Relaxed structures from a DFT study of interstitial B at the Σ9 (221)[1-10] symmetric tilt grain boundary in fluorite CoSi2

They can include metastable forms and reference structures, such as a clean host or a free molecule. Learned potentials proposed many of the starting structures, and made any amorphous part.

A periodic cell (BCo84Si168), relaxed in r2SCAN with the first 42 atoms held:
253
Lattice="11.276 0 0 0 11.276 0 0 0 24.9794" pbc="T T T"
Si 0.94 6.16 0.242
Si 4.698 6.16 0.242
Si 8.457 6.16 0.242
Co 2.819 4.987 0.597
Co 6.578 4.987 0.597
Co 10.336 4.987 0.597
Si 0.94 3.656 0.816
Si 4.698 3.656 0.816
Si 8.457 3.656 0.816
Si 2.819 9.243 1.074
Si 6.578 9.243 1.074
Si 10.336 9.243 1.074
Co 0.94 8.095 1.354
Co 4.698 8.095 1.354
Co 8.457 8.095 1.354
Si 2.819 6.859 1.876
Si 6.578 6.859 1.876
Si 10.336 6.859 1.876
Si 0.94 1.265 1.994
Si 4.698 1.265 1.994
Si 8.457 1.265 1.994
Si 0.94 6.903 22.986
Si 4.698 6.903 22.986
Si 8.457 6.903 22.986
Si 2.819 1.221 23.104
Si 6.578 1.221 23.104
Si 10.336 1.221 23.104
Co 0.94 2.457 23.626
Co 4.698 2.457 23.626
Co 8.457 2.457 23.626
Si 2.819 3.605 23.905
Si 6.578 3.605 23.905
Si 10.336 3.605 23.905
Si 0.94 9.294 24.164
Si 4.698 9.294 24.164
Si 8.457 9.294 24.164
Co 2.819 10.625 24.382
Co 6.578 10.625 24.382
Co 10.336 10.625 24.382
Si 0.94 0.522 24.738
Si 4.698 0.522 24.738
Si 8.457 0.522 24.738
Co 2.82 0.003 2.095
Co 6.579 0.004 2.099
Co 10.336 0.004 2.099
Si 2.82 4.381 2.746
Si 6.578 4.383 2.748
Si 10.337 4.383 2.748
Si 0.94 9.985 2.706
Si 4.7 9.985 2.706
Si 8.458 9.984 2.71
Co 0.94 3.136 3.105
Co 4.699 3.136 3.105
Co 8.458 3.136 3.109
Si 2.821 1.87 3.564
Si 6.579 1.873 3.57
Si 10.338 1.873 3.57
Si 0.94 7.492 3.609
Si 4.7 7.492 3.608
Si 8.458 7.498 3.614
Co 2.82 6.262 4.069
Co 6.58 6.263 4.074
Co 10.337 6.263 4.074
Si 2.823 10.659 4.398
Si 6.582 10.662 4.403
Si 10.339 10.662 4.402
Si 0.941 4.998 4.499
Si 4.701 4.998 4.498
Si 8.459 5 4.505
Co 0.942 9.408 4.866
Co 4.705 9.407 4.866
Co 8.461 9.417 4.876
Si 0.943 2.522 5.347
Si 4.706 2.522 5.347
Si 8.463 2.526 5.355
Si 2.824 8.156 5.368
Si 6.586 8.153 5.377
Si 10.338 8.153 5.377
Co 2.826 1.256 5.748
Co 6.585 1.259 5.759
Co 10.342 1.259 5.759
Si 8.464 0.002 6.216
Si 0.94 11.272 6.196
Si 4.712 11.271 6.196
Si 2.825 5.622 6.257
Si 6.585 5.63 6.269
Si 10.342 5.631 6.269
Co 0.948 4.368 6.724
Co 4.704 4.368 6.723
Co 8.464 4.374 6.733
Si 2.827 3.106 7.122
Si 6.588 3.109 7.136
Si 10.342 3.109 7.136
Si 0.944 8.751 7.079
Si 4.712 8.75 7.078
Si 8.466 8.774 7.091
Co 2.828 7.498 7.575
Co 6.599 7.51 7.593
Co 10.333 7.51 7.593
Si 2.83 0.598 7.927
Si 6.607 0.628 7.972
Si 10.33 0.629 7.972
Si 0.939 6.263 8.048
Si 4.718 6.263 8.046
Si 8.467 6.254 8.073
Co 0.944 10.628 8.384
Co 4.718 10.628 8.384
Co 8.469 10.649 8.423
Si 2.832 9.402 8.848
Si 0.952 3.766 8.909
Si 4.709 3.765 8.908
Si 8.468 3.77 8.925
Si 6.597 9.413 8.872
Si 10.342 9.414 8.872
Co 2.832 2.458 9.4
Co 6.59 2.497 9.396
Co 10.348 2.497 9.396
Si 0.924 1.226 9.633
Si 4.739 1.225 9.634
Si 2.831 6.946 9.745
Si 8.47 1.253 9.769
Si 6.601 6.959 9.77
Si 10.337 6.96 9.77
Co 0.93 5.668 10.31
Co 4.731 5.668 10.307
Si 2.83 4.475 10.447
Co 8.469 5.66 10.386
Si 6.589 4.399 10.479
Si 10.348 4.398 10.48
Si 0.964 10.053 10.596
Si 4.703 10.052 10.597
Si 8.471 10.07 10.621
B 2.837 1.07 10.841
Co 2.833 8.793 11.123
Co 6.584 8.863 11.153
Co 10.359 8.864 11.153
Si 0.943 7.662 11.409
Si 4.723 7.662 11.408
Si 8.472 7.693 11.429
Si 6.586 2.006 11.707
Si 10.357 2.007 11.707
Co 1.119 0.766 11.814
Co 4.551 0.763 11.816
Co 8.472 0.638 11.927
Si 2.832 2.61 12.011
Si 6.481 10.823 12.237
Si 10.466 10.826 12.238
Si 2.834 10.672 12.28
Si 6.609 5.09 12.726
Si 10.338 5.091 12.726
Si 2.835 5.093 12.783
Co 0.953 6.262 13.074
Co 4.716 6.261 13.073
Co 8.473 6.283 13.085
Si 2.834 7.604 13.301
Si 6.589 7.605 13.302
Si 10.353 7.606 13.302
Si 0.959 2.047 13.626
Si 4.707 2.048 13.625
Si 8.472 2.022 13.603
Co 6.592 3.174 13.87
Co 10.351 3.174 13.87
Co 2.833 3.244 14.081
Si 0.921 4.439 14.424
Si 4.744 4.439 14.424
Si 8.471 4.414 14.377
Si 2.832 9.997 14.507
Si 6.605 10.011 14.453
Si 10.334 10.011 14.452
Co 0.958 11.262 14.541
Co 4.705 11.263 14.541
Co 8.469 0 14.659
Si 2.831 1.262 15.243
Si 6.588 1.281 15.222
Si 10.35 1.281 15.221
Si 0.95 6.89 15.236
Si 4.715 6.889 15.235
Si 8.47 6.892 15.234
Co 2.832 8.133 15.603
Co 6.592 8.144 15.587
Co 10.347 8.145 15.587
Si 6.595 3.783 16.13
Si 10.344 3.783 16.13
Si 0.939 9.404 16.054
Si 4.721 9.404 16.054
Si 8.468 9.402 16.074
Si 2.83 3.821 16.253
Co 0.933 5.035 16.612
Co 4.727 5.035 16.611
Co 8.468 5.019 16.574
Si 0.947 0.607 16.903
Si 4.712 0.608 16.903
Si 8.467 0.615 16.927
Si 2.829 6.29 17.013
Si 6.601 6.292 17.002
Si 10.334 6.292 17.002
Co 2.828 1.843 17.405
Co 6.579 1.862 17.385
Co 10.352 1.862 17.385
Si 2.827 8.748 17.848
Si 6.589 8.752 17.842
Si 10.341 8.752 17.842
Si 0.944 3.122 17.9
Si 4.71 3.122 17.9
Si 8.465 3.123 17.882
Co 0.946 10.014 18.245
Co 4.705 10.014 18.245
Co 8.464 10.015 18.264
Si 2.825 11.255 18.729
Si 6.583 11.267 18.718
Si 10.343 11.267 18.718
Si 8.464 5.647 18.769
Si 0.944 5.659 18.793
Si 4.708 5.658 18.793
Co 2.825 6.906 19.234
Co 6.588 6.906 19.226
Co 10.338 6.907 19.226
Si 2.824 2.515 19.613
Si 6.582 2.516 19.601
Si 10.342 2.516 19.601
Si 0.942 8.17 19.628
Si 4.706 8.17 19.628
Si 8.462 8.168 19.634
Co 0.945 3.777 20.107
Co 4.702 3.777 20.108
Co 8.461 3.774 20.098
Si 0.942 10.639 20.476
Si 4.702 10.639 20.476
Si 8.46 10.642 20.485
Si 2.822 5.029 20.581
Si 6.583 5.027 20.573
Si 10.338 5.027 20.573
Co 2.821 0.623 20.913
Co 6.579 0.628 20.909
Co 10.339 0.628 20.909
Si 0.941 1.858 21.369
Si 4.699 1.858 21.369
Si 8.458 1.859 21.367
Si 2.821 7.514 21.415
Si 6.582 7.513 21.412
Si 10.337 7.513 21.412
Co 0.939 8.776 21.873
Co 4.702 8.776 21.873
Co 8.458 8.777 21.876
Si 2.82 10.019 22.236
Si 6.579 10.022 22.235
Si 10.336 10.022 22.235
Si 0.941 4.347 22.271
Si 4.701 4.347 22.271
Si 8.459 4.345 22.265
Co 2.82 5.643 22.883
Co 6.579 5.641 22.877
Co 10.337 5.641 22.877

A periodic cell (BCo84Si168), relaxed in r2SCAN with the first 42 atoms held:
253
Lattice="11.276 0 0 0 11.276 0 0 0 24.9794" pbc="T T T"
Si 0.94 6.16 0.242
Si 4.698 6.16 0.242
Si 8.457 6.16 0.242
Co 2.819 4.987 0.597
Co 6.578 4.987 0.597
Co 10.336 4.987 0.597
Si 0.94 3.656 0.816
Si 4.698 3.656 0.816
Si 8.457 3.656 0.816
Si 2.819 9.243 1.074
Si 6.578 9.243 1.074
Si 10.336 9.243 1.074
Co 0.94 8.095 1.354
Co 4.698 8.095 1.354
Co 8.457 8.095 1.354
Si 2.819 6.859 1.876
Si 6.578 6.859 1.876
Si 10.336 6.859 1.876
Si 0.94 1.265 1.994
Si 4.698 1.265 1.994
Si 8.457 1.265 1.994
Si 0.94 6.903 22.986
Si 4.698 6.903 22.986
Si 8.457 6.903 22.986
Si 2.819 1.221 23.104
Si 6.578 1.221 23.104
Si 10.336 1.221 23.104
Co 0.94 2.457 23.626
Co 4.698 2.457 23.626
Co 8.457 2.457 23.626
Si 2.819 3.605 23.905
Si 6.578 3.605 23.905
Si 10.336 3.605 23.905
Si 0.94 9.294 24.164
Si 4.698 9.294 24.164
Si 8.457 9.294 24.164
Co 2.819 10.625 24.382
Co 6.578 10.625 24.382
Co 10.336 10.625 24.382
Si 0.94 0.522 24.738
Si 4.698 0.522 24.738
Si 8.457 0.522 24.738
Co 2.821 0.001 2.105
Co 6.579 0.002 2.087
Co 10.337 0.001 2.105
Si 2.817 4.38 2.744
Si 6.578 4.378 2.74
Si 10.339 4.379 2.744
Si 0.941 9.98 2.715
Si 4.698 9.98 2.71
Si 8.459 9.98 2.71
Co 0.94 3.133 3.109
Co 4.696 3.134 3.103
Co 8.46 3.134 3.102
Si 6.579 1.869 3.543
Si 2.818 1.866 3.572
Si 10.34 1.866 3.571
Si 0.94 7.494 3.611
Si 4.698 7.489 3.607
Si 8.458 7.489 3.608
Co 2.817 6.261 4.068
Co 6.578 6.258 4.068
Co 10.34 6.261 4.068
Si 6.581 10.64 4.384
Si 2.822 10.652 4.407
Si 10.34 10.651 4.407
Si 0.941 4.997 4.497
Si 4.696 5.002 4.481
Si 8.462 5.001 4.481
Co 0.944 9.404 4.883
Co 4.703 9.397 4.873
Co 8.46 9.397 4.873
Si 4.694 2.511 5.337
Si 8.471 2.51 5.337
Si 0.945 2.514 5.352
Si 2.823 8.144 5.383
Si 6.582 8.14 5.382
Si 10.341 8.144 5.383
Co 6.583 1.235 5.705
Co 2.822 1.247 5.761
Co 10.345 1.247 5.76
Si 0.946 11.269 6.216
Si 4.701 11.263 6.198
Si 8.467 11.264 6.198
Si 2.815 5.624 6.259
Si 6.583 5.625 6.261
Si 10.352 5.624 6.26
Co 0.946 4.365 6.721
Co 4.691 4.378 6.699
Co 8.476 4.377 6.699
Si 6.584 3.126 6.996
Si 2.825 3.102 7.128
Si 10.345 3.103 7.128
Si 0.948 8.747 7.097
Si 4.705 8.734 7.086
Si 8.466 8.734 7.086
Co 2.828 7.484 7.597
Co 6.586 7.482 7.603
Co 10.345 7.485 7.596
Si 6.588 0.551 7.895
Si 2.823 0.618 7.978
Si 10.355 0.618 7.977
Si 0.95 6.239 8.071
Si 4.711 6.231 8.073
Si 8.464 6.232 8.072
Co 0.952 10.633 8.414
Co 4.705 10.613 8.394
Co 8.474 10.613 8.393
Si 0.951 3.754 8.912
Si 4.716 3.751 8.892
Si 8.463 3.75 8.891
Si 2.826 9.393 8.865
Si 6.59 9.39 8.868
Si 10.354 9.393 8.865
Co 6.59 2.448 9.134
Co 2.832 2.494 9.383
Co 10.348 2.494 9.383
Si 0.953 1.243 9.74
Si 4.686 1.224 9.67
Si 8.495 1.224 9.67
Si 2.839 6.906 9.766
Si 6.589 6.896 9.778
Si 10.34 6.906 9.766
Co 0.952 5.628 10.361
Co 4.724 5.612 10.37
Co 8.453 5.612 10.364
Si 6.59 4.264 10.515
Si 2.833 4.372 10.491
Si 10.346 4.374 10.491
Si 0.954 10.04 10.612
Si 4.706 10.024 10.596
Si 8.477 10.024 10.596
Co 2.831 8.8 11.123
Co 6.592 8.806 11.132
Co 10.353 8.799 11.123
Si 6.59 1.641 11.202
Si 0.954 7.65 11.401
Si 4.71 7.645 11.412
Si 8.473 7.644 11.41
Si 2.837 1.977 11.687
Si 10.345 1.977 11.687
Co 0.953 0.644 11.892
Co 4.709 0.625 11.874
Co 8.473 0.624 11.873
Si 2.831 10.738 12.233
Si 10.352 10.737 12.233
B 6.594 3.195 12.313
Si 6.592 10.711 12.3
Si 2.855 5.1 12.728
Si 10.341 5.101 12.728
Si 6.595 5.159 12.795
Co 0.959 6.271 13.078
Co 4.719 6.295 13.115
Co 8.473 6.293 13.113
Si 2.83 7.622 13.302
Si 10.359 7.621 13.301
Si 6.595 7.665 13.307
Si 4.791 2.079 13.539
Si 8.397 2.079 13.539
Si 0.957 2.035 13.565
Co 2.858 3.174 13.853
Co 10.33 3.173 13.852
Co 6.595 3.309 14.165
Si 0.955 4.404 14.365
Si 4.663 4.464 14.458
Si 8.525 4.464 14.455
Si 2.842 10.035 14.477
Si 6.593 10.01 14.523
Si 10.342 10.035 14.477
Co 0.954 0.01 14.612
Co 4.739 0.023 14.562
Co 8.444 0.025 14.565
Si 2.847 1.299 15.207
Si 10.336 1.299 15.206
Si 0.955 6.906 15.222
Si 6.592 1.314 15.257
Si 4.705 6.911 15.271
Si 8.479 6.911 15.269
Co 6.592 8.146 15.62
Co 2.828 8.163 15.596
Co 10.356 8.163 15.595
Si 2.828 3.787 16.124
Si 10.354 3.786 16.123
Si 0.952 9.421 16.066
Si 4.704 9.423 16.065
Si 8.477 9.423 16.065
Si 6.589 3.851 16.323
Co 0.952 5.023 16.559
Co 4.681 5.053 16.645
Co 8.498 5.053 16.642
Si 0.951 0.625 16.902
Si 4.709 0.624 16.909
Si 8.468 0.625 16.909
Si 2.805 6.307 17.005
Si 6.589 6.306 17.026
Si 10.373 6.307 17.004
Co 2.829 1.869 17.379
Co 6.587 1.855 17.433
Co 10.346 1.869 17.379
Si 2.823 8.764 17.849
Si 10.351 8.764 17.849
Si 0.949 3.133 17.882
Si 4.695 3.125 17.91
Si 8.478 3.125 17.909
Si 6.587 8.761 17.866
Co 0.947 10.03 18.257
Co 4.704 10.025 18.253
Co 8.467 10.025 18.253
Si 2.824 0.004 18.717
Si 10.344 0.003 18.716
Si 6.584 11.261 18.733
Si 0.947 5.652 18.763
Si 4.699 5.674 18.82
Si 8.47 5.673 18.819
Co 2.816 6.916 19.229
Co 6.584 6.914 19.244
Co 10.351 6.915 19.228
Si 2.821 2.52 19.6
Si 6.583 2.527 19.635
Si 10.345 2.519 19.6
Si 0.944 8.183 19.633
Si 4.698 8.179 19.633
Si 8.468 8.179 19.633
Co 0.945 3.781 20.097
Co 4.7 3.784 20.115
Co 8.465 3.783 20.114
Si 0.943 10.647 20.482
Si 4.699 10.645 20.482
Si 8.463 10.644 20.482
Si 2.817 5.035 20.578
Si 6.581 5.033 20.588
Si 10.346 5.035 20.577
Co 2.821 0.632 20.909
Co 6.58 0.626 20.916
Co 10.339 0.632 20.909
Si 0.941 1.865 21.366
Si 4.699 1.861 21.372
Si 8.46 1.861 21.372
Si 2.819 7.518 21.416
Si 6.58 7.52 21.422
Si 10.341 7.517 21.415
Co 0.941 8.78 21.877
Co 4.697 8.778 21.876
Co 8.461 8.778 21.876
Si 2.819 10.026 22.235
Si 6.579 10.021 22.237
Si 10.338 10.026 22.235
Si 0.942 4.346 22.268
Si 4.698 4.349 22.277
Si 8.461 4.349 22.277
Co 2.82 5.644 22.881
Co 6.579 5.644 22.887
Co 10.338 5.645 22.881

A periodic cell (BCo84Si168), relaxed in r2SCAN with the first 42 atoms held:
253
Lattice="11.276 0 0 0 11.276 0 0 0 24.9794" pbc="T T T"
Si 0.94 6.16 0.242
Si 4.698 6.16 0.242
Si 8.457 6.16 0.242
Co 2.819 4.987 0.597
Co 6.578 4.987 0.597
Co 10.336 4.987 0.597
Si 0.94 3.656 0.816
Si 4.698 3.656 0.816
Si 8.457 3.656 0.816
Si 2.819 9.243 1.074
Si 6.578 9.243 1.074
Si 10.336 9.243 1.074
Co 0.94 8.095 1.354
Co 4.698 8.095 1.354
Co 8.457 8.095 1.354
Si 2.819 6.859 1.876
Si 6.578 6.859 1.876
Si 10.336 6.859 1.876
Si 0.94 1.265 1.994
Si 4.698 1.265 1.994
Si 8.457 1.265 1.994
Si 0.94 6.903 22.986
Si 4.698 6.903 22.986
Si 8.457 6.903 22.986
Si 2.819 1.221 23.104
Si 6.578 1.221 23.104
Si 10.336 1.221 23.104
Co 0.94 2.457 23.626
Co 4.698 2.457 23.626
Co 8.457 2.457 23.626
Si 2.819 3.605 23.905
Si 6.578 3.605 23.905
Si 10.336 3.605 23.905
Si 0.94 9.294 24.164
Si 4.698 9.294 24.164
Si 8.457 9.294 24.164
Co 2.819 10.625 24.382
Co 6.578 10.625 24.382
Co 10.336 10.625 24.382
Si 0.94 0.522 24.738
Si 4.698 0.522 24.738
Si 8.457 0.522 24.738
Co 2.825 0.003 2.103
Co 6.582 0.006 2.097
Co 10.342 0.005 2.097
Si 2.834 4.385 2.748
Si 6.592 4.385 2.749
Si 0.952 9.984 2.713
Si 4.71 9.983 2.717
Si 8.467 9.986 2.707
Si 10.353 4.384 2.75
Co 0.957 3.135 3.111
Co 4.711 3.137 3.107
Co 8.471 3.137 3.112
Si 2.836 1.868 3.578
Si 6.591 1.873 3.57
Si 10.352 1.874 3.568
Si 0.962 7.5 3.614
Si 4.72 7.501 3.615
Si 8.479 7.496 3.61
Co 2.843 6.268 4.073
Co 6.601 6.269 4.075
Co 10.36 6.267 4.075
Si 2.851 10.661 4.412
Si 6.605 10.665 4.405
Si 10.367 10.663 4.402
Si 0.966 5.003 4.499
Si 4.724 5.003 4.497
Si 8.483 5.005 4.505
Co 0.972 9.415 4.88
Co 4.733 9.414 4.887
Co 8.489 9.41 4.867
Si 0.989 2.523 5.358
Si 4.739 2.527 5.353
Si 8.496 2.535 5.361
Si 2.855 8.154 5.383
Si 6.615 8.151 5.391
Si 10.374 8.152 5.388
Co 2.873 1.251 5.771
Co 6.614 1.265 5.757
Co 10.382 1.264 5.754
Si 0.987 0.007 6.217
Si 8.499 0.014 6.184
Si 4.752 11.269 6.247
Si 2.871 5.633 6.269
Si 6.628 5.641 6.268
Si 10.39 5.646 6.272
Co 0.991 4.381 6.724
Co 4.758 4.377 6.72
Co 8.511 4.391 6.738
Si 2.878 3.116 7.125
Si 6.638 3.112 7.137
Si 10.391 3.116 7.128
Si 1.003 8.772 7.092
Si 4.754 8.761 7.095
Si 8.515 8.76 7.067
Co 2.877 7.507 7.6
Co 6.645 7.505 7.617
Co 10.398 7.517 7.619
Si 2.911 0.629 7.995
Si 6.647 0.649 7.978
Si 10.4 0.648 7.976
Si 1.001 6.257 8.069
Si 4.763 6.254 8.06
Si 8.53 6.261 8.075
Co 1.013 10.661 8.416
Co 8.517 10.652 8.354
Co 4.804 10.623 8.466
Si 10.431 9.437 8.847
Si 1.015 3.777 8.915
Si 4.8 3.764 8.909
Si 8.537 3.799 8.929
Si 2.891 9.418 8.866
Si 6.659 9.379 8.883
Co 2.911 2.521 9.368
Co 6.689 2.5 9.405
Co 10.39 2.512 9.385
Si 1.018 1.281 9.702
Si 4.785 1.262 9.741
Si 8.546 1.215 9.775
Si 2.894 6.926 9.766
Si 6.682 6.917 9.775
Si 10.396 6.985 9.796
Co 4.799 5.643 10.336
Co 0.994 5.657 10.373
Si 8.527 9.997 10.416
Si 2.906 4.409 10.479
Si 6.684 4.383 10.514
Si 10.415 4.378 10.506
Co 8.556 5.718 10.474
Si 4.827 9.992 10.637
Si 1.046 10.074 10.609
B 8.742 7.626 11.089
Co 2.915 8.809 11.128
Co 10.357 8.885 11.189
Co 6.894 8.619 11.333
Si 4.795 7.639 11.416
Si 1.003 7.689 11.406
Si 6.704 1.909 11.64
Si 10.383 1.946 11.638
Si 2.97 2.019 11.655
Co 8.606 0.414 11.928
Co 4.82 0.624 11.886
Co 1.118 0.735 11.852
Si 2.933 10.76 12.228
Si 6.6 10.697 12.283
Si 10.69 10.8 12.357
Si 2.684 5.088 12.717
Si 6.546 5.178 12.705
Si 10.089 5.259 12.651
Si 8.614 9.296 12.751
Co 8.301 6.778 12.874
Co 4.589 6.241 13.083
Co 0.822 6.289 13.077
Si 2.751 7.578 13.313
Si 10.368 7.637 13.418
Si 4.677 2.033 13.549
Si 8.432 1.958 13.502
Si 0.847 2.079 13.535
Si 6.323 7.608 13.463
Co 2.766 3.159 13.849
Co 6.599 3.185 13.782
Co 10.219 3.258 13.757
Si 0.872 4.419 14.348
Si 4.661 4.383 14.348
Si 8.383 4.528 14.295
Co 0.826 0 14.506
Si 2.741 10.009 14.451
Co 8.38 11.078 14.454
Co 4.618 0.016 14.614
Si 6.419 10.002 14.557
Si 10.317 9.974 14.588
Si 10.253 1.315 15.145
Si 2.738 1.28 15.195
Si 6.553 1.282 15.164
Si 8.389 6.938 15.224
Si 0.901 6.867 15.256
Si 4.609 6.857 15.258
Co 2.757 8.139 15.593
Co 6.476 8.138 15.668
Co 10.311 8.12 15.688
Si 2.771 3.761 16.094
Si 6.538 3.767 16.071
Si 10.278 3.782 16.063
Si 0.913 9.4 16.098
Si 4.592 9.411 16.105
Si 8.382 9.363 16.127
Co 8.405 5.036 16.495
Co 0.89 4.986 16.553
Co 4.655 4.978 16.552
Si 0.884 0.608 16.886
Si 4.648 0.616 16.907
Si 8.409 0.585 16.889
Si 10.298 6.248 17.018
Si 2.77 6.255 16.993
Si 6.517 6.258 17.01
Co 6.553 1.849 17.333
Co 10.272 1.852 17.315
Co 2.76 1.85 17.367
Si 0.884 3.109 17.868
Si 4.659 3.099 17.867
Si 8.415 3.15 17.85
Si 2.777 8.742 17.861
Si 10.303 8.749 17.899
Si 6.527 8.752 17.891
Co 0.906 10.028 18.262
Co 4.648 10.025 18.274
Co 8.417 10.019 18.271
Si 2.778 0.001 18.726
Si 6.536 0 18.717
Si 10.298 0.006 18.712
Si 8.422 5.635 18.729
Si 0.907 5.631 18.752
Si 4.667 5.63 18.75
Co 2.789 6.886 19.213
Co 6.544 6.886 19.227
Co 10.304 6.882 19.231
Si 2.789 2.506 19.584
Si 6.556 2.505 19.565
Si 10.303 2.502 19.558
Si 0.91 8.159 19.629
Si 4.664 8.157 19.634
Si 8.425 8.153 19.636
Co 0.909 3.761 20.085
Co 4.676 3.76 20.083
Co 8.434 3.771 20.076
Si 0.919 10.643 20.483
Si 4.676 10.642 20.491
Si 8.436 10.645 20.486
Si 2.795 5.011 20.562
Si 6.555 5.014 20.567
Si 10.313 5.014 20.572
Co 2.798 0.631 20.915
Co 6.558 0.635 20.906
Co 10.317 0.635 20.904
Si 0.919 1.86 21.367
Si 4.68 1.859 21.367
Si 8.439 1.866 21.361
Si 2.809 7.505 21.403
Si 6.566 7.505 21.411
Si 10.325 7.506 21.412
Co 0.928 8.773 21.87
Co 4.686 8.773 21.873
Co 8.444 8.776 21.872
Si 2.804 10.019 22.234
Si 6.564 10.024 22.231
Si 10.323 10.024 22.231
Si 0.929 4.342 22.256
Si 4.691 4.342 22.255
Si 8.449 4.341 22.253
Co 2.815 5.636 22.867
Co 6.575 5.637 22.875
Co 10.332 5.638 22.878
